Relaxed structures from a DFT study of interstitial H near the interface of Al2O3 on GaN(0001)

They can include metastable forms and reference structures, such as a clean host or a free molecule. Learned potentials proposed many of the starting structures, and made any amorphous part.

A periodic cell (Al52Ga75H5N75O79, charge +1), relaxed in r2SCAN:
286
Lattice="11.4785 0 0 -0.4415 11.47 0 -0.3313 -0.3754 23.6772" pbc="T T T"
N 7.853 5.505 0.045
N 0.789 10.095 0.031
N 8.736 2.463 0.101
N 2.519 4.011 0.074
N 10.948 4.792 0.112
N 6.959 8.568 0.14
N 6.534 0.181 0.224
N 0.329 1.696 0.186
N 4.736 6.27 0.155
N 1.677 7.069 0.245
N 3.901 9.371 0.182
N 10.041 7.842 0.284
N 9.151 10.897 0.277
Ga 7.343 3.734 0.641
Ga 5.151 1.488 0.66
Ga 2.153 2.2 0.69
Ga 4.304 4.473 0.734
Ga 6.537 6.768 0.731
Ga 2.54 10.633 0.731
Ga 8.295 0.738 0.837
Ga 10.469 3.017 0.757
Ga 1.219 5.249 0.786
Ga 9.58 6.015 0.775
Ga 3.473 7.581 0.803
Ga 0.339 8.366 0.821
Ga 5.663 9.838 0.812
Ga 10.963 11.345 0.786
Ga 8.681 9.093 0.87
N 5.179 1.445 2.657
N 2.105 2.207 2.667
N 10.493 2.984 2.719
N 7.382 3.73 2.659
N 4.3 4.494 2.705
N 1.221 5.271 2.736
N 9.602 6.026 2.742
N 6.5 6.818 2.706
N 3.43 7.568 2.747
N 2.537 10.626 2.701
N 10.951 11.384 2.733
N 8.283 0.699 2.77
N 0.35 8.337 2.762
N 8.722 9.099 2.8
N 5.645 9.864 2.754
Ga 7.798 5.528 3.199
Ga 3.424 0.939 3.331
Ga 5.626 3.214 3.316
Ga 2.54 3.979 3.347
Ga 4.744 6.275 3.335
Ga 6.502 0.192 3.357
Ga 0.348 1.706 3.351
Ga 8.719 2.485 3.355
Ga 10.942 4.76 3.371
Ga 1.668 7.051 3.383
Ga 10.058 7.815 3.374
Ga 6.955 8.588 3.382
Ga 3.865 9.363 3.359
Ga 0.794 10.121 3.391
Ga 9.18 10.894 3.386
H 8.685 4.787 4.947
N 6.521 0.176 5.311
N 3.415 0.931 5.294
N 0.34 1.703 5.314
N 8.729 2.481 5.326
N 5.615 3.204 5.286
N 2.535 3.982 5.311
N 10.928 4.765 5.343
N 7.936 5.42 5.263
N 4.786 6.271 5.297
N 1.673 7.04 5.336
N 10.083 7.84 5.333
N 6.988 8.571 5.332
N 3.875 9.35 5.314
N 0.79 10.117 5.337
N 9.189 10.888 5.337
Ga 5.168 1.421 5.949
Ga 4.303 4.487 5.928
Ga 3.438 7.565 5.947
Ga -0.083 -0.077 5.992
Ga 8.292 0.673 5.961
Ga 2.1 2.198 5.973
Ga 10.509 2.963 5.993
Ga 7.329 3.628 6.018
Ga 1.235 5.258 5.987
Ga 6.495 6.838 5.96
Ga 0.375 8.343 5.989
Ga 8.759 9.11 5.978
Ga 5.637 9.867 5.954
Ga 2.55 10.627 5.971
Ga 9.73 6.118 6.054
N -0.069 -0.097 7.946
N 8.297 0.666 7.911
N 5.177 1.441 7.892
N 2.099 2.196 7.932
N 10.519 2.952 7.946
N 7.409 3.726 7.926
N 4.316 4.503 7.867
N 6.563 6.793 7.87
N 3.439 7.564 7.891
N 0.357 8.311 7.939
N 8.775 9.088 7.922
N 5.643 9.869 7.897
N 2.541 10.622 7.917
N 1.22 5.257 7.955
N 9.621 6.029 7.952
Ga 5.62 3.219 8.527
Ga 2.572 3.972 8.548
Ga 4.773 6.288 8.49
Ga 6.992 8.615 8.519
Ga 3.87 9.358 8.539
Ga 6.516 0.195 8.558
Ga 3.423 0.924 8.588
Ga 0.355 1.665 8.637
Ga 8.747 2.437 8.562
Ga 10.92 4.738 8.603
Ga 7.853 5.516 8.573
Ga 1.686 7.053 8.58
Ga 10.082 7.806 8.617
Ga 0.799 10.084 8.618
Ga 9.201 10.881 8.585
N 5.633 3.249 10.44
N 4.793 6.317 10.404
N 6.995 8.658 10.442
N 6.491 0.245 10.499
N 3.403 0.923 10.538
N 8.745 2.447 10.489
N 2.605 3.974 10.504
N 7.822 5.529 10.521
N 3.859 9.372 10.474
N 9.222 10.885 10.526
N 0.351 1.634 10.627
N 10.882 4.741 10.564
N 1.705 7.028 10.557
N 10.078 7.755 10.553
N 0.807 10.018 10.577
Ga 1.233 5.216 11.014
Ga 7.396 3.714 11.059
Ga 4.38 4.556 11.076
Ga 6.518 6.865 11.08
Ga 3.498 7.585 11.087
Ga 8.777 9.111 11.104
Ga 5.637 9.918 11.062
Ga 8.281 0.662 11.187
Ga 5.149 1.514 11.176
Ga 2.129 2.211 11.211
Ga 10.481 2.923 11.156
Ga 2.544 10.609 11.21
Ga 9.543 6.02 11.288
Ga 0.351 8.239 11.266
Ga -0.505 11.27 11.304
H 8.306 0.596 12.719
O 1.11 5.036 12.84
O 6.592 7.39 12.835
O 4.792 1.94 12.944
O 7.321 3.37 12.876
O 4.781 4.784 12.91
O 3.889 7.506 12.884
O 9.078 8.968 12.927
O 5.339 9.998 12.873
O 1.836 2.46 13.044
O 10.397 3.007 13.084
O 9.038 6.133 13.134
O -0.244 10.713 13.094
O 2.561 10.838 13.088
O 0.232 7.858 13.164
Al 5.605 3.312 13.746
Al 8.148 7.677 13.673
Al 0.511 3.599 13.797
Al 5.3 8.386 13.809
Al 8.729 2.907 13.892
Al 4.033 6.067 13.919
Al 0.844 6.385 13.944
Al 4.17 10.899 13.937
Al 10.574 9.209 14.078
Al 1.137 11.146 14.309
Al 2.844 2.407 14.527
O 8.655 1.333 14.748
O -0.285 5.236 14.825
O 2.434 6.204 14.761
Al 9.344 5.739 14.917
O 6.967 8.628 14.854
O 5.537 0.475 15.008
O 4.119 3.61 14.987
O 4.252 9.425 14.969
O 5.087 6.862 15.06
O 9.65 7.628 15.099
O 3.046 0.749 15.213
O 0.42 0.79 15.177
O 6.653 2.984 15.224
O 8.98 4.021 15.188
O 0.713 9.629 15.23
O 9.443 10.251 15.22
Al 10.146 0.507 15.372
O 1.362 3.153 15.361
Al 7.025 1.179 15.59
O 7.533 5.95 15.647
Al 7.959 9.649 15.945
Al 6.503 7.324 16.128
Al 7.46 4.23 16.286
Al 4.5 0.848 16.495
Al 2.426 6.505 16.507
Al 0.624 1.985 16.636
Al -0.152 5.077 16.631
O 7.253 11.103 16.561
Al 4.34 3.973 16.718
Al 4.073 9.169 16.659
O 10.325 1.454 16.842
O 2.592 8.227 16.848
O 0.745 6.519 16.886
Al 0.977 9.101 16.887
O 9.734 5.832 16.96
Al 9.62 7.617 17.02
O 7.969 8.278 17.083
O 6.143 1.452 17.204
O 3.808 2.377 17.267
O 5.327 8.063 17.348
O 5.917 4.538 17.358
O 3.224 5.222 17.414
O 10.766 8.909 17.433
O -0.005 3.569 17.51
O 3.975 10.763 17.458
O 8.497 3.83 17.773
Al 9.549 2.467 18.027
Al 7.138 0.379 18.079
O 1.512 1.408 18.121
O 1.553 9.863 18.472
Al 9.056 5.37 18.694
O 8.485 1.198 18.762
Al 3.278 2.323 18.95
O 9.692 7.228 19.004
Al 5.067 7.686 19.061
Al 10.267 9.316 19.111
Al 1.528 -0.014 19.204
Al 5.883 4.645 19.183
O 5.9 10.805 19.251
O -0.634 11.032 19.303
Al 0.303 3.476 19.383
O 2.127 3.685 19.351
Al 2.919 5.328 19.368
O 4.641 6.02 19.425
O 3.743 8.821 19.429
O 8.678 10.132 19.355
Al 4.087 10.663 19.356
O 10.556 2.207 19.5
O 10.696 4.965 19.463
O 1.665 6.651 19.453
O 3.39 0.612 19.6
Al 1.938 8.454 19.646
Al 9.857 0.51 19.675
O 4.798 3.279 19.66
O 7.524 5.217 19.7
Al -0.201 6.676 19.815
O 6.495 8.102 19.934
Al 7.108 9.697 19.858
O 0.107 8.515 20.078
O 1.574 -0.273 21.136
O 6.722 2.091 21.342
O 0.528 3.622 21.311
O 3.031 5.144 21.298
O 3.975 10.632 21.326
O 9.32 0.639 21.41
Al 5.227 2.945 21.532
O 5.798 4.775 21.533
O 2.033 8.655 21.47
O 3.399 2.293 21.552
O 8.95 3.866 21.578
Al 7.593 5.138 21.629
O 10.783 6.329 21.56
O 7.234 9.768 21.631
Al 3.16 0.465 21.666
O 8.015 6.924 21.726
O 4.826 7.649 21.742
O 10.019 9.271 21.74
Al 0.469 9.598 21.755
Al 8.341 2.138 21.884
Al 2.227 3.647 21.855
Al 10.6 4.527 21.896
Al 6.626 8.079 21.873
Al 4.468 5.903 21.963
Al 3.659 9.011 21.999
Al 9.624 7.536 22.131
Al 8.758 10.486 22.133
H -0.024 1.302 22.841
H 6.238 -0.224 22.879
H 1.342 6.72 22.901
N 3.085 0.517 23.647
N 5.25 2.868 23.643

A periodic cell (Al52Ga75H5N75O79, charge +1), relaxed in r2SCAN:
286
Lattice="11.4785 0 0 -0.4415 11.47 0 -0.3313 -0.3754 23.6772" pbc="T T T"
N 7.866 5.503 0.045
N 0.798 10.093 0.03
N 8.746 2.459 0.099
N 2.533 4.009 0.075
N 10.963 4.787 0.105
N 6.966 8.563 0.143
N 6.543 0.178 0.226
N 0.343 1.692 0.182
N 4.749 6.269 0.163
N 1.688 7.066 0.246
N 3.908 9.37 0.183
N 10.05 7.843 0.28
N 9.159 10.894 0.277
Ga 7.357 3.732 0.643
Ga 5.161 1.487 0.661
Ga 2.164 2.199 0.69
Ga 10.481 3.012 0.749
Ga 4.317 4.472 0.742
Ga 6.552 6.763 0.746
Ga 2.548 10.632 0.732
Ga 8.304 0.735 0.837
Ga 1.231 5.245 0.785
Ga 9.597 6.012 0.761
Ga 3.484 7.58 0.806
Ga 0.348 8.365 0.818
Ga 5.67 9.835 0.814
Ga 10.971 11.342 0.784
Ga 8.687 9.091 0.87
N 5.189 1.446 2.66
N 2.117 2.207 2.667
N 10.507 2.974 2.71
N 7.406 3.726 2.661
N 4.317 4.496 2.715
N 1.236 5.265 2.735
N 9.649 6.026 2.728
N 6.538 6.796 2.72
N 2.543 10.627 2.702
N 10.958 11.379 2.731
N 8.291 0.694 2.77
N 3.44 7.568 2.75
N 0.359 8.336 2.76
N 8.726 9.095 2.799
N 5.65 9.86 2.756
Ga 7.886 5.51 3.203
Ga 3.434 0.94 3.332
Ga 0.361 1.699 3.347
Ga 5.645 3.213 3.318
Ga 4.762 6.284 3.343
Ga 6.511 0.19 3.357
Ga 8.736 2.481 3.355
Ga 2.556 3.978 3.35
Ga 10.957 4.743 3.364
Ga 1.675 7.047 3.38
Ga 10.066 7.818 3.366
Ga 6.959 8.58 3.39
Ga 3.87 9.364 3.362
Ga 0.8 10.118 3.39
Ga 9.186 10.889 3.384
H 6.766 5.213 4.96
N 6.517 0.195 5.311
N 3.421 0.936 5.296
N 0.352 1.692 5.309
N 8.76 2.442 5.319
N 5.656 3.233 5.296
N 2.538 3.986 5.315
N 10.916 4.742 5.327
N 7.718 5.476 5.257
N 4.77 6.299 5.313
N 1.652 7.038 5.332
N 10.037 7.793 5.325
N 6.966 8.626 5.339
N 3.862 9.357 5.318
N 0.777 10.1 5.337
N 9.193 10.875 5.336
Ga 5.174 1.445 5.947
Ga 4.307 4.502 5.938
Ga 3.414 7.573 5.948
Ga -0.084 -0.083 5.991
Ga 8.294 0.653 5.965
Ga 2.105 2.199 5.973
Ga 10.519 2.945 5.985
Ga 7.425 3.597 6.026
Ga 1.223 5.258 5.985
Ga 9.67 6.038 5.983
Ga 6.468 6.928 6.025
Ga 0.341 8.322 5.983
Ga 8.746 9.104 5.979
Ga 5.617 9.898 5.961
Ga 2.537 10.628 5.971
N -0.079 -0.097 7.944
N 8.289 0.663 7.915
N 5.168 1.451 7.891
N 2.092 2.199 7.931
N 10.513 2.946 7.94
N 7.413 3.724 7.931
N 4.308 4.512 7.874
N 9.581 6.011 7.897
N 6.531 6.826 7.923
N 3.416 7.572 7.894
N 0.333 8.306 7.932
N 8.758 9.089 7.923
N 5.624 9.884 7.905
N 2.525 10.626 7.918
N 1.203 5.257 7.951
Ga 5.615 3.227 8.524
Ga 2.561 3.976 8.546
Ga 4.747 6.3 8.507
Ga 6.974 8.639 8.543
Ga 3.854 9.364 8.543
Ga 6.504 0.205 8.564
Ga 3.415 0.927 8.586
Ga 0.349 1.663 8.635
Ga 8.746 2.432 8.571
Ga 10.897 4.738 8.585
Ga 7.826 5.524 8.574
Ga 1.666 7.054 8.577
Ga 10.055 7.79 8.591
Ga 0.783 10.08 8.614
Ga 9.194 10.878 8.587
N 5.623 3.254 10.44
N 4.773 6.322 10.419
N 6.48 0.253 10.506
N 3.393 0.924 10.536
N 8.738 2.446 10.495
N 2.594 3.976 10.501
N 10.866 4.744 10.55
N 7.806 5.532 10.522
N 10.06 7.748 10.535
N 6.982 8.671 10.461
N 3.847 9.375 10.478
N 9.213 10.885 10.527
N 0.341 1.634 10.624
N 1.691 7.029 10.554
N 0.794 10.016 10.573
Ga 1.218 5.217 11.005
Ga 7.387 3.716 11.059
Ga 4.368 4.558 11.08
Ga 6.502 6.871 11.083
Ga 3.48 7.591 11.094
Ga 8.769 9.111 11.103
Ga 5.622 9.928 11.073
Ga 8.272 0.661 11.193
Ga 5.136 1.52 11.18
Ga 2.119 2.212 11.204
Ga 10.475 2.926 11.155
Ga 2.53 10.61 11.209
Ga 9.529 6.019 11.285
Ga 0.333 8.236 11.255
Ga -0.514 11.269 11.303
H 8.298 0.59 12.724
O 1.101 5.034 12.832
O 6.581 7.391 12.84
O 4.771 1.949 12.949
O 7.315 3.367 12.876
O 4.777 4.788 12.913
O 3.879 7.515 12.89
O 9.075 8.962 12.924
O 5.324 10.009 12.881
O 1.834 2.457 13.037
O 10.396 3.009 13.082
O 9.031 6.132 13.133
O -0.252 10.711 13.093
O 2.549 10.835 13.084
O 0.223 7.854 13.155
Al 8.139 7.675 13.673
Al 5.603 3.315 13.75
Al 0.514 3.595 13.795
Al 5.291 8.397 13.814
Al 8.727 2.908 13.892
Al 4.031 6.074 13.919
Al 0.842 6.384 13.938
Al 4.153 10.912 13.949
Al 10.569 9.203 14.076
Al 1.131 11.136 14.305
Al 2.857 2.398 14.509
O 8.66 1.334 14.748
O -0.283 5.236 14.826
O 2.43 6.201 14.758
Al 9.345 5.74 14.915
O 6.964 8.632 14.855
O 5.546 0.479 15.008
O 4.123 3.606 14.988
O 4.245 9.433 14.976
O 5.081 6.868 15.065
O 9.649 7.628 15.099
O 3.062 0.738 15.201
O 0.427 0.782 15.181
O 6.658 2.984 15.224
O 8.98 4.024 15.186
O 0.711 9.618 15.226
O 9.443 10.25 15.218
Al 10.151 0.507 15.372
O 1.373 3.144 15.352
Al 7.032 1.18 15.592
O 7.532 5.952 15.646
Al 7.96 9.65 15.946
Al 6.502 7.326 16.128
Al 7.462 4.231 16.286
Al 4.51 0.849 16.498
Al 2.428 6.505 16.504
Al 0.633 1.987 16.633
Al -0.149 5.083 16.631
O 7.259 11.105 16.563
Al 4.34 3.972 16.718
Al 4.074 9.171 16.665
O 10.331 1.462 16.837
O 2.596 8.226 16.849
O 0.746 6.528 16.885
Al 0.977 9.092 16.885
O 9.735 5.833 16.96
Al 9.62 7.618 17.021
O 7.97 8.278 17.084
O 6.152 1.454 17.207
O 3.814 2.375 17.269
O 5.919 4.537 17.357
O 3.225 5.221 17.411
O 5.331 8.066 17.351
O 10.765 8.911 17.433
O 0.011 3.575 17.506
O 3.982 10.766 17.462
O 8.502 3.831 17.773
Al 9.553 2.466 18.026
Al 7.145 0.379 18.081
O 1.517 1.408 18.121
O 1.556 9.861 18.468
Al 9.061 5.369 18.695
O 8.493 1.197 18.762
Al 3.29 2.323 18.954
O 9.697 7.225 19.004
Al 5.072 7.685 19.063
Al 10.273 9.318 19.112
Al 1.535 -0.015 19.201
Al 5.89 4.644 19.182
O 5.908 10.805 19.254
O -0.627 11.033 19.303
Al 0.315 3.474 19.378
O 2.138 3.685 19.352
Al 2.927 5.329 19.369
O 4.648 6.018 19.422
O 3.749 8.822 19.429
O 8.684 10.132 19.357
Al 4.095 10.663 19.359
O 10.563 2.208 19.497
O 10.704 4.962 19.462
O 1.672 6.65 19.453
O 3.396 0.611 19.602
Al 1.944 8.454 19.645
Al 9.865 0.511 19.675
O 4.808 3.277 19.661
O 7.529 5.216 19.7
Al -0.194 6.675 19.814
O 6.5 8.101 19.937
Al 7.114 9.695 19.861
O 0.114 8.513 20.076
O 1.581 -0.274 21.135
O 6.73 2.089 21.343
O 0.539 3.618 21.308
O 3.041 5.145 21.301
O 3.982 10.63 21.327
O 9.328 0.638 21.409
Al 5.237 2.944 21.535
O 5.805 4.774 21.537
O 2.039 8.654 21.469
O 3.41 2.292 21.554
O 8.959 3.864 21.575
Al 7.6 5.136 21.63
O 10.791 6.328 21.558
O 7.242 9.765 21.633
Al 3.167 0.464 21.667
O 8.022 6.923 21.726
O 4.832 7.647 21.744
O 10.028 9.272 21.737
Al 0.477 9.598 21.755
Al 8.35 2.137 21.883
Al 2.238 3.646 21.856
Al 10.611 4.524 21.889
Al 6.633 8.076 21.877
Al 4.477 5.901 21.972
Al 3.666 9.009 22
Al 9.632 7.536 22.128
Al 8.766 10.485 22.132
H -0.007 1.295 22.837
H 6.245 -0.227 22.881
H 1.354 6.719 22.902
N 3.096 0.516 23.648
N 5.262 2.868 23.648

A periodic cell (Al52Ga75H5N75O79, net moment 1 μB), relaxed in r2SCAN:
286
Lattice="11.4785 0 0 -0.4415 11.47 0 -0.3313 -0.3754 23.6772" pbc="T T T"
N 7.857 5.508 0.03
N 0.792 10.098 0.022
N 8.739 2.466 0.092
N 2.522 4.014 0.069
N 10.952 4.796 0.107
N 4.74 6.273 0.146
N 6.962 8.571 0.132
N 6.538 0.184 0.216
N 0.333 1.699 0.177
N 1.681 7.071 0.237
N 3.905 9.375 0.177
N 10.045 7.847 0.275
N 9.154 10.9 0.272
Ga 7.346 3.738 0.638
Ga 5.154 1.492 0.657
Ga 2.155 2.201 0.69
Ga 4.308 4.476 0.732
Ga 6.541 6.77 0.729
Ga 2.543 10.636 0.731
Ga 8.298 0.742 0.835
Ga 10.472 3.019 0.755
Ga 1.222 5.253 0.787
Ga 9.582 6.019 0.773
Ga 3.477 7.583 0.801
Ga 0.343 8.369 0.819
Ga 5.667 9.842 0.811
Ga 10.967 11.349 0.785
Ga 8.684 9.096 0.869
N 5.181 1.449 2.65
N 7.383 3.733 2.649
N 2.108 2.21 2.662
N 10.495 2.986 2.713
N 4.303 4.497 2.698
N 1.223 5.275 2.732
N 9.605 6.031 2.734
N 6.504 6.82 2.699
N 3.433 7.572 2.742
N 2.54 10.629 2.696
N 10.953 11.387 2.729
N 8.285 0.703 2.765
N 0.353 8.341 2.756
N 8.724 9.103 2.795
N 5.648 9.867 2.75
Ga 7.802 5.53 3.204
Ga 3.428 0.943 3.331
Ga 5.629 3.218 3.316
Ga 2.543 3.982 3.347
Ga 4.748 6.278 3.336
Ga 6.505 0.196 3.357
Ga 0.351 1.709 3.351
Ga 8.721 2.49 3.355
Ga 10.943 4.763 3.372
Ga 1.671 7.055 3.383
Ga 10.06 7.819 3.374
Ga 6.958 8.59 3.384
Ga 3.868 9.366 3.36
Ga 0.796 10.124 3.391
Ga 9.182 10.898 3.386
H 8.697 4.774 4.948
N 6.523 0.178 5.31
N 3.418 0.934 5.293
N 0.343 1.705 5.312
N 8.73 2.481 5.326
N 5.617 3.206 5.283
N 2.539 3.985 5.309
N 10.933 4.767 5.342
N 7.947 5.415 5.255
N 4.788 6.274 5.296
N 1.675 7.044 5.334
N 10.085 7.843 5.331
N 6.99 8.573 5.331
N 3.877 9.353 5.314
N 0.792 10.12 5.337
N 9.191 10.889 5.337
Ga 5.171 1.424 5.95
Ga 4.306 4.49 5.93
Ga 3.44 7.567 5.948
Ga -0.082 -0.074 5.993
Ga 8.294 0.675 5.963
Ga 2.103 2.201 5.973
Ga 10.511 2.966 5.993
Ga 7.331 3.631 6.019
Ga 1.239 5.261 5.987
Ga 6.497 6.839 5.963
Ga 0.376 8.345 5.99
Ga 8.76 9.111 5.98
Ga 5.639 9.87 5.956
Ga 2.552 10.63 5.972
Ga 9.732 6.119 6.052
N -0.069 -0.093 7.949
N 8.297 0.669 7.916
N 5.178 1.445 7.896
N 2.101 2.199 7.934
N 10.519 2.955 7.949
N 7.409 3.73 7.93
N 4.317 4.506 7.871
N 6.562 6.798 7.877
N 3.439 7.568 7.895
N 0.358 8.315 7.942
N 8.776 9.092 7.926
N 5.643 9.874 7.902
N 2.542 10.626 7.921
N 1.222 5.261 7.958
N 9.622 6.032 7.954
Ga 5.621 3.223 8.53
Ga 2.572 3.975 8.549
Ga 4.773 6.292 8.492
Ga 6.992 8.619 8.521
Ga 3.871 9.361 8.541
Ga 6.516 0.199 8.562
Ga 3.424 0.928 8.589
Ga 0.356 1.669 8.637
Ga 8.748 2.44 8.562
Ga 10.922 4.741 8.603
Ga 7.854 5.52 8.574
Ga 1.687 7.055 8.581
Ga 10.082 7.809 8.617
Ga 0.8 10.088 8.619
Ga 9.202 10.884 8.586
N 5.635 3.252 10.447
N 4.793 6.321 10.41
N 6.997 8.663 10.448
N 6.491 0.249 10.508
N 3.404 0.925 10.544
N 8.746 2.449 10.495
N 2.608 3.975 10.509
N 7.823 5.532 10.527
N 3.86 9.375 10.481
N 9.222 10.888 10.531
N 0.351 1.636 10.632
N 10.883 4.743 10.57
N 1.705 7.03 10.565
N 10.079 7.758 10.559
N 0.808 10.021 10.582
Ga 1.234 5.217 11.013
Ga 7.398 3.718 11.06
Ga 4.38 4.56 11.078
Ga 6.518 6.869 11.079
Ga 3.497 7.588 11.089
Ga 8.779 9.114 11.103
Ga 5.638 9.922 11.063
Ga 8.283 0.664 11.189
Ga 5.147 1.519 11.183
Ga 2.128 2.213 11.209
Ga 10.483 2.926 11.155
Ga 2.544 10.612 11.211
Ga 9.544 6.021 11.289
Ga 0.352 8.242 11.266
Ga -0.504 11.273 11.304
H 8.305 0.601 12.721
O 1.113 5.034 12.845
O 6.589 7.391 12.839
O 7.321 3.373 12.883
O 4.784 4.791 12.917
O 3.887 7.51 12.891
O 9.076 8.972 12.931
O 5.342 9.999 12.879
O 4.783 1.951 12.955
O 1.838 2.458 13.047
O 10.4 3.006 13.092
O 9.032 6.136 13.143
O -0.244 10.713 13.099
O 2.563 10.842 13.096
O 0.229 7.861 13.174
Al 5.607 3.322 13.748
Al 8.145 7.68 13.67
Al 0.516 3.595 13.795
Al 5.299 8.386 13.809
Al 8.733 2.91 13.891
Al 4.03 6.07 13.923
Al 0.843 6.385 13.943
Al 4.173 10.896 13.938
Al 10.574 9.21 14.075
Al 1.137 11.151 14.306
Al 2.854 2.411 14.522
O 8.654 1.338 14.754
O -0.288 5.241 14.829
O 2.43 6.208 14.766
Al 9.342 5.743 14.919
O 6.967 8.629 14.857
O 5.536 0.475 15.01
O 4.12 3.619 14.993
O 4.252 9.424 14.973
O 5.085 6.863 15.065
O 9.65 7.632 15.106
O 0.419 0.797 15.169
O 3.044 0.757 15.223
O 6.648 2.987 15.231
O 8.978 4.024 15.191
O 0.717 9.641 15.236
O 9.444 10.252 15.223
Al 10.147 0.509 15.367
O 1.367 3.157 15.363
Al 7.023 1.182 15.59
O 7.531 5.95 15.656
Al 7.96 9.65 15.946
Al 6.502 7.326 16.129
Al 7.46 4.23 16.291
Al 4.498 0.85 16.496
Al 2.421 6.503 16.512
Al 0.628 1.982 16.63
Al -0.158 5.072 16.631
O 7.252 11.103 16.559
Al 4.345 3.976 16.723
Al 4.071 9.168 16.662
O 10.329 1.443 16.843
O 2.586 8.227 16.85
O 0.747 6.502 16.907
Al 0.98 9.117 16.89
O 9.732 5.835 16.961
Al 9.622 7.621 17.02
O 7.971 8.281 17.086
O 6.143 1.451 17.206
O 3.813 2.381 17.273
O 5.328 8.065 17.349
O 5.921 4.538 17.368
O 3.232 5.226 17.416
O 10.772 8.911 17.434
O -0.02 3.559 17.504
O 3.976 10.764 17.456
O 8.502 3.83 17.774
Al 9.564 2.472 18.021
Al 7.144 0.383 18.078
O 1.511 1.406 18.115
O 1.558 9.87 18.472
Al 9.059 5.372 18.692
O 8.491 1.205 18.755
Al 3.289 2.33 18.958
O 9.696 7.235 19.002
Al 5.069 7.689 19.062
Al 10.268 9.315 19.114
Al 1.53 -0.009 19.204
Al 5.888 4.65 19.195
O 5.904 10.808 19.248
O 2.127 3.689 19.337
O 8.678 10.136 19.339
O -0.632 11.031 19.303
Al 0.307 3.478 19.381
O 10.705 4.97 19.447
Al 2.924 5.329 19.366
O 4.644 6.024 19.425
O 3.746 8.825 19.42
Al 4.089 10.666 19.354
O 10.562 2.207 19.5
O 1.674 6.654 19.455
O 3.393 0.616 19.594
Al 1.943 8.458 19.644
Al 9.86 0.512 19.669
O 4.799 3.284 19.66
O 7.531 5.224 19.697
Al -0.193 6.678 19.808
O 6.5 8.105 19.928
Al 7.112 9.699 19.853
O 0.115 8.515 20.072
O 1.577 -0.269 21.129
O 6.729 2.098 21.327
O 0.533 3.63 21.302
O 3.037 5.143 21.291
O 3.978 10.635 21.318
O 9.32 0.64 21.401
O 3.397 2.296 21.539
Al 5.232 2.947 21.537
O 5.803 4.781 21.517
O 10.785 6.33 21.55
O 2.039 8.662 21.464
O 8.958 3.869 21.567
Al 7.6 5.143 21.632
O 7.24 9.772 21.623
Al 3.162 0.468 21.667
O 8.02 6.931 21.716
O 4.829 7.654 21.731
O 10.021 9.276 21.723
Al 0.474 9.602 21.754
Al 8.346 2.142 21.878
Al 2.229 3.65 21.858
Al 10.605 4.53 21.9
Al 6.631 8.083 21.872
Al 4.472 5.907 21.958
Al 3.664 9.016 22
Al 9.628 7.539 22.125
Al 8.762 10.49 22.131
H -0.02 1.303 22.832
H 6.242 -0.221 22.871
H 1.346 6.722 22.893
N 3.089 0.519 23.638
N 5.252 2.872 23.627
